Relaxed structures from a DFT study of these cases:
- a 2-atom Co cluster on θ-TaN(0001), with a full layer of NH in the places of the next N
- a single Co adatom on θ-TaN(0001), with a full layer of NH in the places of the next N
- a 3-atom Co cluster on θ-TaN(0001), with a full layer of NH in the places of the next N
- a 4-atom Co cluster on θ-TaN(0001), with a full layer of NH in the places of the next N
- a 5-atom Co cluster on θ-TaN(0001), with a full layer of NH in the places of the next N
- a 6-atom Co cluster on θ-TaN(0001), with a full layer of NH in the places of the next N

They can include metastable forms and reference structures, such as a clean host or a free molecule. Learned potentials proposed many of the starting structures, and made any amorphous part.

A slab (Co5H12N48Ta48, net moment 15.1 μB), relaxed in r2SCAN+rVV10 with the first 36 atoms held:
113
Lattice="10.1499 0 0 -5.0749 8.79 0 0 0 29.4" pbc="T T F"
Ta 0 0 2
Ta 5.075 0 2
Ta 2.537 1.465 2
Ta 7.612 1.465 2
Ta 0 2.93 2
Ta 5.075 2.93 2
Ta -2.538 4.395 2
Ta 2.537 4.395 2
Ta 0 5.86 2
Ta 5.075 5.86 2
Ta -2.538 7.325 2
Ta 2.537 7.325 2
N 3.383 0 3.44
N 8.458 0 3.44
N 0.846 1.465 3.44
N 5.921 1.465 3.44
N -1.692 2.93 3.44
N 3.383 2.93 3.44
N 0.846 4.395 3.44
N 5.921 4.395 3.44
N -1.692 5.86 3.44
N 3.383 5.86 3.44
N -4.229 7.325 3.44
N 0.846 7.325 3.44
Ta 0 0 4.88
Ta 5.075 0 4.88
Ta 2.537 1.465 4.88
Ta 7.612 1.465 4.88
Ta 0 2.93 4.88
Ta 5.075 2.93 4.88
Ta -2.538 4.395 4.88
Ta 2.537 4.395 4.88
Ta 0 5.86 4.88
Ta 5.075 5.86 4.88
Ta -2.538 7.325 4.88
Ta 2.537 7.325 4.88
N 3.386 0.003 6.318
N 8.459 0.001 6.318
N 0.846 1.467 6.322
N 5.921 1.463 6.322
N -1.689 2.927 6.318
N 3.384 2.929 6.318
N 0.844 4.394 6.319
N 5.919 4.392 6.315
N -1.691 5.86 6.313
N 3.381 5.86 6.315
N -4.231 7.328 6.315
N 0.844 7.327 6.319
Ta 0.001 0.003 7.772
Ta 5.075 -0.001 7.778
Ta 2.539 1.469 7.772
Ta 7.614 1.461 7.772
Ta 0 2.931 7.778
Ta 5.076 2.927 7.772
Ta 2.535 4.394 7.765
Ta 7.614 4.39 7.758
Ta -0.004 5.86 7.768
Ta 5.073 5.86 7.76
Ta -2.536 7.33 7.758
Ta 2.534 7.326 7.765
N 3.395 0.007 9.189
N 5.925 1.45 9.203
N 0.85 1.48 9.203
N -1.68 2.922 9.189
N 3.382 2.937 9.187
N 0.835 4.399 9.198
N 5.921 4.391 9.171
N -1.693 5.86 9.172
N 3.373 5.86 9.175
N -4.229 7.329 9.171
N 0.835 7.321 9.198
N 3.382 8.783 9.187
Ta 2.531 1.475 10.642
Ta 7.606 1.455 10.642
Ta 2.545 4.398 10.621
Ta 7.606 4.401 10.599
Ta 5.074 5.86 10.623
Ta -2.544 7.319 10.599
Ta 2.545 7.322 10.622
Ta 0.017 2.945 10.692
Ta 5.084 2.946 10.657
Ta -0.005 5.86 10.664
Ta -5.066 8.774 10.656
Ta 0.017 8.775 10.692
N 8.371 2.952 11.945
N 5.926 4.415 11.869
N -1.757 5.86 11.916
N 3.382 5.86 11.888
N 5.926 7.305 11.869
N -1.78 8.768 11.946
N 0.891 1.394 11.99
N 5.967 1.536 11.991
N 3.389 2.942 11.97
N 3.389 8.779 11.97
N 0.818 4.438 12.084
N 0.818 7.282 12.085
H 1.709 4.641 12.582
H 1.709 7.08 12.583
H 1.437 1.29 12.848
H 6.512 1.639 12.849
H 7.99 3.433 12.765
H -2.266 5.86 12.8
H -2.16 8.286 12.766
H 3.222 3.294 12.916
H 5.914 4.425 12.883
H 3.527 5.86 12.893
H 5.913 7.296 12.883
H 3.223 8.427 12.916
Co 4.291 1.3 12.963
Co -0.783 1.632 12.967
Co -0.206 5.86 13.365
Co 0.172 3.511 13.728
Co 0.171 8.21 13.726

A slab (Co5H12N48Ta48, net moment 11 μB), relaxed in RPBE with the first 36 atoms held:
113
Lattice="10.1499 0 0 -5.0749 8.79 0 0 0 29.4" pbc="T T F"
Ta 0 0 2
Ta 5.075 0 2
Ta 2.537 1.465 2
Ta 7.612 1.465 2
Ta 0 2.93 2
Ta 5.075 2.93 2
Ta -2.538 4.395 2
Ta 2.537 4.395 2
Ta 0 5.86 2
Ta 5.075 5.86 2
Ta -2.538 7.325 2
Ta 2.537 7.325 2
N 3.383 0 3.44
N 8.458 0 3.44
N 0.846 1.465 3.44
N 5.921 1.465 3.44
N -1.692 2.93 3.44
N 3.383 2.93 3.44
N 0.846 4.395 3.44
N 5.921 4.395 3.44
N -1.692 5.86 3.44
N 3.383 5.86 3.44
N -4.229 7.325 3.44
N 0.846 7.325 3.44
Ta 0 0 4.88
Ta 5.075 0 4.88
Ta 2.537 1.465 4.88
Ta 7.612 1.465 4.88
Ta 0 2.93 4.88
Ta 5.075 2.93 4.88
Ta -2.538 4.395 4.88
Ta 2.537 4.395 4.88
Ta 0 5.86 4.88
Ta 5.075 5.86 4.88
Ta -2.538 7.325 4.88
Ta 2.537 7.325 4.88
N 3.384 0.001 6.337
N 8.458 0 6.336
N 0.844 1.466 6.338
N 5.92 1.464 6.338
N -1.692 2.929 6.338
N 3.383 2.93 6.336
N 0.844 4.395 6.338
N 5.922 4.394 6.337
N -1.691 5.86 6.338
N 3.384 5.86 6.335
N -4.228 7.326 6.336
N 0.844 7.325 6.338
Ta 0 0 7.811
Ta 2.536 1.468 7.812
Ta 7.611 1.462 7.812
Ta -0.003 2.932 7.819
Ta 5.075 2.93 7.812
Ta -2.535 4.393 7.816
Ta 2.535 4.397 7.808
Ta -0.001 5.86 7.816
Ta 5.079 5.86 7.811
Ta -2.535 7.327 7.814
Ta 2.535 7.323 7.807
Ta -0.003 8.789 7.817
N 3.385 0.01 9.246
N 3.38 2.941 9.241
N 8.458 2.92 9.249
N 5.931 4.391 9.243
N 3.384 5.86 9.237
N -4.22 7.329 9.239
N 3.38 8.779 9.239
N 0.84 1.48 9.252
N 5.915 1.45 9.253
N 0.838 4.4 9.256
N -1.682 5.858 9.255
N 0.837 7.321 9.254
Ta 7.606 1.441 10.718
Ta 2.533 1.487 10.719
Ta 5.077 2.933 10.727
Ta 2.547 4.404 10.713
Ta 7.617 4.383 10.734
Ta 5.087 5.86 10.723
Ta -2.531 7.335 10.722
Ta 2.548 7.319 10.709
Ta -5.072 8.787 10.726
Ta 5.07 0.009 10.757
Ta -0.006 2.92 10.76
Ta 0.008 5.861 10.752
N 0.855 1.442 12.004
N 5.925 1.484 12.015
N 3.383 2.939 11.987
N 5.918 4.398 11.986
N -1.735 5.865 12.012
N 3.391 5.861 11.982
N -4.228 7.322 11.981
N 3.385 8.781 11.988
N 8.423 2.92 12.101
N 0.819 4.387 12.139
N -1.725 8.786 12.085
N 0.822 7.331 12.171
H 1.707 7.411 12.715
H 1.643 4.292 12.76
H 2.822 0.374 12.883
H 7.93 2.462 12.882
H 8.529 0.003 13.005
H 0.849 1.434 13.024
H 5.937 1.563 13.033
H 3.44 2.921 13.004
H 5.921 4.395 13.004
H -2.055 5.907 12.987
H 3.453 5.857 13
H -4.22 7.329 12.999
Co -0.536 3.68 13.53
Co -0.405 8.212 13.531
Co 0.018 5.928 13.557
Co -0.19 4.716 15.481
Co -0.698 7.05 15.453

A slab (Co5H12N48Ta48, net moment 10.6 μB), relaxed in r2SCAN+rVV10 with the first 36 atoms held:
113
Lattice="10.1499 0 0 -5.0749 8.79 0 0 0 29.4" pbc="T T F"
Ta 0 0 2
Ta 5.075 0 2
Ta 2.537 1.465 2
Ta 7.612 1.465 2
Ta 0 2.93 2
Ta 5.075 2.93 2
Ta -2.538 4.395 2
Ta 2.537 4.395 2
Ta 0 5.86 2
Ta 5.075 5.86 2
Ta -2.538 7.325 2
Ta 2.537 7.325 2
N 3.383 0 3.44
N 8.458 0 3.44
N 0.846 1.465 3.44
N 5.921 1.465 3.44
N -1.692 2.93 3.44
N 3.383 2.93 3.44
N 0.846 4.395 3.44
N 5.921 4.395 3.44
N -1.692 5.86 3.44
N 3.383 5.86 3.44
N -4.229 7.325 3.44
N 0.846 7.325 3.44
Ta 0 0 4.88
Ta 5.075 0 4.88
Ta 2.537 1.465 4.88
Ta 7.612 1.465 4.88
Ta 0 2.93 4.88
Ta 5.075 2.93 4.88
Ta -2.538 4.395 4.88
Ta 2.537 4.395 4.88
Ta 0 5.86 4.88
Ta 5.075 5.86 4.88
Ta -2.538 7.325 4.88
Ta 2.537 7.325 4.88
N 8.46 0.004 6.317
N 0.844 1.465 6.316
N 5.922 1.462 6.321
N -1.691 2.928 6.316
N 3.384 2.932 6.316
N 0.847 4.398 6.321
N 5.919 4.395 6.316
N -1.69 5.862 6.316
N 3.386 5.855 6.317
N 0.84 7.325 6.317
N 5.917 7.325 6.321
N -1.691 8.789 6.316
Ta 2.537 7.324 7.738
Ta 0 0.004 7.776
Ta 2.537 1.466 7.763
Ta 7.615 1.467 7.776
Ta 0.003 2.936 7.768
Ta 5.078 2.924 7.769
Ta -2.537 4.395 7.763
Ta 2.54 4.393 7.776
Ta -0.004 5.861 7.776
Ta 5.076 5.856 7.775
Ta -2.545 7.325 7.769
Ta -0.004 8.789 7.775
N 8.464 0.01 9.167
N 0.837 1.475 9.175
N 5.929 1.452 9.199
N -1.678 2.927 9.175
N 3.396 2.935 9.176
N 0.853 4.408 9.196
N 5.912 4.384 9.175
N 3.392 5.848 9.167
N -1.694 5.874 9.176
N 0.831 7.327 9.167
N 5.905 7.326 9.198
N -1.697 8.777 9.175
Ta 2.536 7.322 10.502
Ta 2.537 1.467 10.615
Ta 5.093 2.896 10.632
Ta 0.019 2.963 10.629
Ta -2.536 4.396 10.615
Ta -2.577 7.324 10.632
Ta 0.005 0.051 10.695
Ta 7.654 1.496 10.695
Ta 2.576 4.374 10.698
Ta 5.087 5.81 10.69
Ta -0.038 5.883 10.698
Ta -0.05 8.776 10.69
N 3.317 0.012 11.87
N 0.889 1.515 11.872
N 3.403 2.871 11.872
N -1.67 2.992 11.872
N 5.964 4.344 11.87
N -1.753 5.848 11.872
N 5.949 1.407 12.008
N 0.868 4.433 11.996
N 5.856 7.321 12.008
N 3.605 5.466 12.337
N 0.393 7.32 12.337
N 8.682 0.389 12.359
Co 3.934 7.317 12.482
Co 1.832 8.531 12.482
Co 1.82 6.082 12.616
H 3.311 0.067 12.881
H 0.941 1.5 12.883
H 5.729 1.788 12.925
H 3.358 2.852 12.884
H -1.709 3.03 12.883
H 0.632 4.025 12.896
H 6.014 4.366 12.881
H -1.747 5.8 12.884
H -3.853 7.321 12.925
H 9.039 1.006 13.084
H 3.985 4.881 13.077
H -0.303 7.356 13.077
Co 2.591 7.418 14.456
Co 1.537 5.587 14.998

A slab (Co5H12N48Ta48, net moment 5.9 μB), relaxed in RPBE with the first 36 atoms held:
113
Lattice="10.1499 0 0 -5.0749 8.79 0 0 0 29.4" pbc="T T F"
Ta 0 0 2
Ta 5.075 0 2
Ta 2.537 1.465 2
Ta 7.612 1.465 2
Ta 0 2.93 2
Ta 5.075 2.93 2
Ta -2.538 4.395 2
Ta 2.537 4.395 2
Ta 0 5.86 2
Ta 5.075 5.86 2
Ta -2.538 7.325 2
Ta 2.537 7.325 2
N 3.383 0 3.44
N 8.458 0 3.44
N 0.846 1.465 3.44
N 5.921 1.465 3.44
N -1.692 2.93 3.44
N 3.383 2.93 3.44
N 0.846 4.395 3.44
N 5.921 4.395 3.44
N -1.692 5.86 3.44
N 3.383 5.86 3.44
N -4.229 7.325 3.44
N 0.846 7.325 3.44
Ta 0 0 4.88
Ta 5.075 0 4.88
Ta 2.537 1.465 4.88
Ta 7.612 1.465 4.88
Ta 0 2.93 4.88
Ta 5.075 2.93 4.88
Ta -2.538 4.395 4.88
Ta 2.537 4.395 4.88
Ta 0 5.86 4.88
Ta 5.075 5.86 4.88
Ta -2.538 7.325 4.88
Ta 2.537 7.325 4.88
N 8.46 0.004 6.337
N 0.844 1.465 6.338
N 5.922 1.462 6.342
N -1.691 2.929 6.338
N 3.384 2.932 6.338
N 0.847 4.398 6.341
N 5.919 4.395 6.338
N -1.691 5.862 6.338
N 3.385 5.856 6.337
N 0.841 7.325 6.337
N 5.918 7.325 6.342
N -1.691 8.788 6.337
Ta 0.001 0.004 7.819
Ta 2.537 1.465 7.807
Ta 7.615 1.468 7.819
Ta 0.003 2.936 7.812
Ta 5.078 2.924 7.814
Ta -2.538 4.395 7.807
Ta 2.54 4.393 7.821
Ta -0.003 5.861 7.82
Ta 5.075 5.856 7.819
Ta -2.545 7.325 7.813
Ta 2.537 7.324 7.783
Ta -0.004 8.788 7.819
N 8.463 0.01 9.225
N 0.836 1.475 9.241
N -1.678 2.927 9.241
N 3.396 2.936 9.244
N 5.91 4.385 9.243
N 3.389 5.848 9.226
N -1.693 5.874 9.243
N 0.831 7.324 9.226
N -1.695 8.776 9.242
N 5.931 1.449 9.263
N 0.856 4.412 9.264
N 5.901 7.326 9.263
Ta 2.546 7.339 10.591
Ta 2.538 1.467 10.695
Ta 5.094 2.892 10.716
Ta 0.019 2.964 10.712
Ta -2.536 4.396 10.696
Ta -2.581 7.322 10.714
Ta -0.006 0.045 10.79
Ta 7.654 1.483 10.792
Ta 2.579 4.386 10.797
Ta 5.069 5.815 10.784
Ta -0.028 5.892 10.794
Ta -0.036 8.764 10.783
N 3.315 0.014 11.972
N 0.893 1.517 11.976
N 3.404 2.866 11.976
N -1.67 2.996 11.976
N 5.968 4.343 11.973
N -1.757 5.846 11.975
N 5.95 1.416 12.125
N 0.861 4.42 12.111
N 5.863 7.327 12.122
N 8.695 0.409 12.52
N 3.619 5.452 12.493
N 0.376 7.324 12.477
Co 1.826 6.083 12.746
Co 3.924 7.327 12.65
Co 1.846 8.526 12.652
H 3.298 0.066 12.988
H 0.948 1.52 12.992
H 3.367 2.834 12.992
H -1.698 3.043 12.992
H 0.65 4.055 13.04
H 6.025 4.353 12.989
H -1.76 5.801 12.991
H 5.738 1.784 13.054
H -3.86 7.328 13.051
H 3.99 4.867 13.245
H -0.31 7.349 13.235
H 9.052 1.026 13.253
Co 2.571 7.404 14.692
Co 1.362 5.802 15.309

A slab (Co6H12N48Ta48, net moment 7.8 μB), relaxed in PBEsol with the first 36 atoms held:
114
Lattice="10.1499 0 0 -5.0749 8.79 0 0 0 29.4" pbc="T T F"
Ta 0 0 2
Ta 5.075 0 2
Ta 2.537 1.465 2
Ta 7.612 1.465 2
Ta 0 2.93 2
Ta 5.075 2.93 2
Ta -2.538 4.395 2
Ta 2.537 4.395 2
Ta 0 5.86 2
Ta 5.075 5.86 2
Ta -2.538 7.325 2
Ta 2.537 7.325 2
N 3.383 0 3.44
N 8.458 0 3.44
N 0.846 1.465 3.44
N 5.921 1.465 3.44
N -1.692 2.93 3.44
N 3.383 2.93 3.44
N 0.846 4.395 3.44
N 5.921 4.395 3.44
N -1.692 5.86 3.44
N 3.383 5.86 3.44
N -4.229 7.325 3.44
N 0.846 7.325 3.44
Ta 0 0 4.88
Ta 5.075 0 4.88
Ta 2.537 1.465 4.88
Ta 7.612 1.465 4.88
Ta 0 2.93 4.88
Ta 5.075 2.93 4.88
Ta -2.538 4.395 4.88
Ta 2.537 4.395 4.88
Ta 0 5.86 4.88
Ta 5.075 5.86 4.88
Ta -2.538 7.325 4.88
Ta 2.537 7.325 4.88
N 8.46 0.004 6.311
N 0.843 1.464 6.311
N 5.922 1.463 6.315
N -1.691 2.928 6.31
N 3.384 2.932 6.31
N 0.847 4.398 6.314
N 5.919 4.395 6.31
N -1.69 5.862 6.31
N 3.386 5.856 6.31
N 0.841 7.325 6.311
N 5.918 7.325 6.315
N -1.691 8.789 6.31
Ta 2.537 7.325 7.733
Ta 0 0.003 7.765
Ta 2.537 1.465 7.752
Ta 7.615 1.467 7.764
Ta 0.003 2.935 7.757
Ta 5.078 2.924 7.758
Ta -2.537 4.395 7.751
Ta 2.541 4.392 7.761
Ta -0.003 5.861 7.763
Ta 5.076 5.855 7.761
Ta -2.544 7.325 7.758
Ta -0.004 8.789 7.762
N 3.39 5.849 9.145
N 0.832 7.325 9.149
N 8.463 0.008 9.154
N 0.836 1.472 9.161
N 5.928 1.455 9.179
N -1.679 2.927 9.16
N 3.395 2.936 9.162
N 0.853 4.404 9.181
N 5.912 4.387 9.161
N -1.691 5.874 9.162
N 5.907 7.324 9.182
N -1.697 8.778 9.16
Ta 2.538 7.311 10.501
Ta 2.537 1.466 10.592
Ta 5.089 2.903 10.615
Ta 0.016 2.956 10.61
Ta -2.535 4.398 10.591
Ta -2.57 7.324 10.615
Ta -0.002 0.038 10.669
Ta 7.647 1.49 10.667
Ta 2.562 4.382 10.659
Ta 5.084 5.83 10.656
Ta -0.025 5.879 10.664
Ta -0.038 8.78 10.654
N 3.331 0.013 11.844
N 0.884 1.506 11.847
N 3.392 2.882 11.849
N -1.675 2.987 11.845
N 5.963 4.359 11.848
N -1.741 5.849 11.848
N 5.952 1.41 11.972
N 0.865 4.428 11.957
N 5.858 7.324 11.975
N 8.68 0.385 12.338
N 3.617 5.471 12.34
N 0.417 7.328 12.287
Co 3.949 7.339 12.52
Co 1.832 8.561 12.465
Co 1.798 6.087 12.628
H 4.11 4.656 12.812
H 3.331 0.068 12.864
H 0.937 1.49 12.867
H 5.725 1.777 12.904
H 3.302 2.852 12.87
H -1.711 3.021 12.865
H 0.683 4.071 12.903
H 6.058 4.395 12.866
H -1.723 5.794 12.869
H -3.864 7.31 12.908
H -0.297 7.337 13.028
H 9.055 1.022 13.052
Co 3.402 5.642 14.32
Co 2.443 7.626 14.483
Co 1.463 5.826 15.161

A slab (Co6H12N48Ta48, net moment 12 μB), relaxed in PBEsol with the first 36 atoms held:
114
Lattice="10.1499 0 0 -5.0749 8.79 0 0 0 29.4" pbc="T T F"
Ta 0 0 2
Ta 5.075 0 2
Ta 2.537 1.465 2
Ta 7.612 1.465 2
Ta 0 2.93 2
Ta 5.075 2.93 2
Ta -2.538 4.395 2
Ta 2.537 4.395 2
Ta 0 5.86 2
Ta 5.075 5.86 2
Ta -2.538 7.325 2
Ta 2.537 7.325 2
N 3.383 0 3.44
N 8.458 0 3.44
N 0.846 1.465 3.44
N 5.921 1.465 3.44
N -1.692 2.93 3.44
N 3.383 2.93 3.44
N 0.846 4.395 3.44
N 5.921 4.395 3.44
N -1.692 5.86 3.44
N 3.383 5.86 3.44
N -4.229 7.325 3.44
N 0.846 7.325 3.44
Ta 0 0 4.88
Ta 5.075 0 4.88
Ta 2.537 1.465 4.88
Ta 7.612 1.465 4.88
Ta 0 2.93 4.88
Ta 5.075 2.93 4.88
Ta -2.538 4.395 4.88
Ta 2.537 4.395 4.88
Ta 0 5.86 4.88
Ta 5.075 5.86 4.88
Ta -2.538 7.325 4.88
Ta 2.537 7.325 4.88
N 3.383 0 6.31
N 8.458 0 6.31
N 0.846 1.465 6.31
N 5.921 1.463 6.309
N -1.69 2.929 6.309
N 3.381 2.929 6.309
N 0.846 4.395 6.31
N 5.92 4.395 6.305
N -1.691 5.861 6.308
N 3.381 5.861 6.309
N -4.229 7.327 6.308
N 0.846 7.325 6.31
Ta 5.074 2.929 7.749
Ta -2.537 4.395 7.749
Ta 5.074 5.861 7.749
Ta -0.002 0.001 7.76
Ta 2.537 1.463 7.761
Ta 7.611 1.467 7.759
Ta 0.001 2.931 7.76
Ta 2.54 4.395 7.759
Ta 0.002 5.86 7.76
Ta -2.539 7.323 7.758
Ta 2.537 7.327 7.76
Ta -0.002 8.789 7.761
N 5.92 4.394 9.149
N 8.454 0.007 9.164
N 0.846 1.465 9.165
N 5.916 1.469 9.162
N -1.693 2.936 9.16
N 3.388 2.928 9.162
N 0.854 4.396 9.164
N -1.692 5.855 9.161
N 3.389 5.862 9.16
N 0.845 7.325 9.165
N 5.916 7.322 9.161
N -1.696 8.783 9.163
Ta 10.141 0.005 10.622
Ta 2.538 1.452 10.623
Ta 7.606 1.48 10.619
Ta 0.009 2.937 10.625
Ta 5.071 2.923 10.61
Ta -2.531 4.394 10.607
Ta 2.553 4.397 10.619
Ta 0.008 5.856 10.622
Ta 5.07 5.865 10.607
Ta -2.546 7.311 10.619
Ta 2.538 7.336 10.625
Ta -0.012 8.785 10.623
N 8.453 0.009 11.852
N 0.846 1.465 11.857
N 5.925 1.459 11.888
N -1.686 2.927 11.888
N 3.375 2.931 11.888
N 0.856 4.395 11.852
N 5.918 4.391 11.859
N -1.69 5.859 11.893
N 3.378 5.864 11.889
N 0.845 7.326 11.857
N 5.918 7.326 11.893
N -1.699 8.778 11.853
H 3.389 0.01 12.874
H 6.054 1.235 12.889
H 0.84 1.467 12.878
H 8.557 2.715 12.902
H 3.117 2.931 12.889
H 0.829 4.394 12.874
H 3.147 5.838 12.902
H -1.555 6.084 12.897
H 0.85 7.321 12.878
H -4.104 7.554 12.897
H 3.39 8.775 12.874
Co 5.253 5.609 13.25
Co 5.244 3.223 13.262
Co 7.305 4.425 13.25
H 4.957 2.725 14.888
Co 6.62 3.32 15.11
Co 4.639 4.463 15.11
Co 6.581 5.54 15.113

A slab (Co6H12N48Ta48, net moment 11.8 μB), relaxed in r2SCAN+rVV10 with the first 36 atoms held:
114
Lattice="10.1499 0 0 -5.0749 8.79 0 0 0 29.4" pbc="T T F"
Ta 0 0 2
Ta 5.075 0 2
Ta 2.537 1.465 2
Ta 7.612 1.465 2
Ta 0 2.93 2
Ta 5.075 2.93 2
Ta -2.538 4.395 2
Ta 2.537 4.395 2
Ta 0 5.86 2
Ta 5.075 5.86 2
Ta -2.538 7.325 2
Ta 2.537 7.325 2
N 3.383 0 3.44
N 8.458 0 3.44
N 0.846 1.465 3.44
N 5.921 1.465 3.44
N -1.692 2.93 3.44
N 3.383 2.93 3.44
N 0.846 4.395 3.44
N 5.921 4.395 3.44
N -1.692 5.86 3.44
N 3.383 5.86 3.44
N -4.229 7.325 3.44
N 0.846 7.325 3.44
Ta 0 0 4.88
Ta 5.075 0 4.88
Ta 2.537 1.465 4.88
Ta 7.612 1.465 4.88
Ta 0 2.93 4.88
Ta 5.075 2.93 4.88
Ta -2.538 4.395 4.88
Ta 2.537 4.395 4.88
Ta 0 5.86 4.88
Ta 5.075 5.86 4.88
Ta -2.538 7.325 4.88
Ta 2.537 7.325 4.88
N 8.46 0.003 6.318
N 0.843 1.464 6.316
N 5.922 1.463 6.321
N -1.691 2.928 6.315
N 3.384 2.932 6.316
N 0.848 4.398 6.321
N 5.919 4.395 6.316
N -1.69 5.862 6.316
N 3.385 5.856 6.317
N 0.841 7.325 6.317
N 5.917 7.325 6.321
N -1.691 8.789 6.315
Ta 2.537 7.326 7.745
Ta -0.001 0.003 7.776
Ta 2.537 1.465 7.762
Ta 7.616 1.466 7.775
Ta 0.003 2.935 7.769
Ta 5.078 2.925 7.769
Ta -2.537 4.395 7.762
Ta 2.541 4.394 7.775
Ta -0.003 5.862 7.776
Ta 5.075 5.856 7.774
Ta -2.544 7.325 7.769
Ta -0.003 8.789 7.774
N 8.463 0.008 9.175
N 0.837 1.472 9.174
N 5.93 1.453 9.196
N -1.679 2.928 9.173
N 3.394 2.936 9.176
N 0.855 4.407 9.2
N 5.912 4.387 9.175
N 3.391 5.849 9.167
N -1.691 5.873 9.175
N 0.832 7.325 9.172
N 5.904 7.324 9.201
N -1.698 8.778 9.174
Ta 2.534 7.312 10.521
Ta 2.537 1.466 10.611
Ta 5.093 2.899 10.636
Ta 0.019 2.959 10.632
Ta -2.534 4.397 10.61
Ta -2.573 7.324 10.635
Ta 0.003 0.045 10.694
Ta 7.648 1.494 10.688
Ta 2.568 4.374 10.692
Ta 5.09 5.826 10.686
Ta -0.035 5.879 10.696
Ta -0.046 8.778 10.681
N 3.322 0.015 11.868
N 0.89 1.511 11.871
N 3.397 2.873 11.872
N -1.673 2.991 11.867
N 5.971 4.353 11.87
N -1.749 5.848 11.873
N 5.951 1.421 12.001
N 0.86 4.419 11.992
N 5.865 7.329 12.01
N 0.403 7.341 12.332
N 8.686 0.387 12.359
N 3.624 5.453 12.406
Co 1.828 8.561 12.493
Co 1.79 6.099 12.615
Co 3.956 7.335 12.562
H 4.132 4.655 12.843
H 3.315 0.072 12.878
H 0.948 1.492 12.882
H 5.735 1.791 12.925
H 3.317 2.82 12.883
H -1.714 3.032 12.878
H 0.671 4.038 12.915
H 6.075 4.384 12.878
H -1.747 5.793 12.884
H -3.838 7.322 12.923
H 9.059 1.026 13.057
H -0.308 7.353 13.06
Co 3.47 5.675 14.387
Co 2.594 7.744 14.539
Co 1.445 5.927 15.211

A slab (Co6H12N48Ta48, net moment 7.8 μB), relaxed in RPBE with the first 36 atoms held:
114
Lattice="10.1499 0 0 -5.0749 8.79 0 0 0 29.4" pbc="T T F"
Ta 0 0 2
Ta 5.075 0 2
Ta 2.537 1.465 2
Ta 7.612 1.465 2
Ta 0 2.93 2
Ta 5.075 2.93 2
Ta -2.538 4.395 2
Ta 2.537 4.395 2
Ta 0 5.86 2
Ta 5.075 5.86 2
Ta -2.538 7.325 2
Ta 2.537 7.325 2
N 3.383 0 3.44
N 8.458 0 3.44
N 0.846 1.465 3.44
N 5.921 1.465 3.44
N -1.692 2.93 3.44
N 3.383 2.93 3.44
N 0.846 4.395 3.44
N 5.921 4.395 3.44
N -1.692 5.86 3.44
N 3.383 5.86 3.44
N -4.229 7.325 3.44
N 0.846 7.325 3.44
Ta 0 0 4.88
Ta 5.075 0 4.88
Ta 2.537 1.465 4.88
Ta 7.612 1.465 4.88
Ta 0 2.93 4.88
Ta 5.075 2.93 4.88
Ta -2.538 4.395 4.88
Ta 2.537 4.395 4.88
Ta 0 5.86 4.88
Ta 5.075 5.86 4.88
Ta -2.538 7.325 4.88
Ta 2.537 7.325 4.88
N 8.46 0.003 6.339
N 0.844 1.464 6.338
N 5.922 1.463 6.342
N -1.691 2.928 6.337
N 3.384 2.932 6.338
N 0.847 4.398 6.341
N 5.919 4.395 6.337
N -1.69 5.862 6.338
N 3.385 5.857 6.338
N 0.842 7.325 6.338
N 5.918 7.325 6.342
N -1.691 8.789 6.337
Ta -0.001 0.003 7.82
Ta 2.537 1.465 7.806
Ta 7.615 1.466 7.819
Ta 0.003 2.934 7.812
Ta 5.078 2.925 7.813
Ta -2.537 4.395 7.805
Ta 2.54 4.393 7.818
Ta -0.002 5.862 7.819
Ta 5.075 5.856 7.817
Ta -2.543 7.325 7.812
Ta 2.537 7.325 7.789
Ta -0.003 8.789 7.817
N 8.461 0.005 9.234
N 0.834 1.47 9.241
N -1.68 2.925 9.24
N 3.393 2.938 9.243
N 5.91 4.388 9.242
N -1.689 5.874 9.243
N 3.388 5.852 9.229
N 0.837 7.324 9.232
N -1.694 8.777 9.24
N 5.929 1.452 9.263
N 0.856 4.408 9.266
N 5.903 7.324 9.265
Ta 2.543 7.315 10.617
Ta 2.537 1.466 10.693
Ta 5.09 2.902 10.719
Ta 0.017 2.958 10.715
Ta -2.534 4.397 10.692
Ta -2.572 7.324 10.717
Ta -0.008 0.036 10.788
Ta 7.649 1.484 10.786
Ta 2.565 4.387 10.785
Ta 5.077 5.832 10.777
Ta -0.022 5.884 10.785
Ta -0.034 8.773 10.773
N 3.322 0.016 11.971
N 0.891 1.511 11.975
N 3.395 2.869 11.976
N -1.674 2.994 11.973
N 5.97 4.353 11.975
N -1.752 5.846 11.975
N 5.944 1.425 12.118
N 0.858 4.418 12.108
N 5.874 7.327 12.122
N 8.69 0.399 12.516
N 0.395 7.324 12.471
N 3.626 5.449 12.553
Co 3.952 7.333 12.722
Co 1.826 8.562 12.651
Co 1.8 6.083 12.819
H 3.306 0.074 12.987
H 0.953 1.504 12.991
H 5.721 1.797 13.044
H 3.316 2.809 12.991
H -1.705 3.042 12.989
H 0.662 4.047 13.039
H 6.081 4.373 12.987
H 4.114 4.652 13.018
H -1.756 5.789 12.991
H -3.836 7.319 13.044
H 9.064 1.032 13.226
H -0.322 7.338 13.2
Co 3.405 5.663 14.61
Co 2.436 7.7 14.762
Co 1.468 5.828 15.531
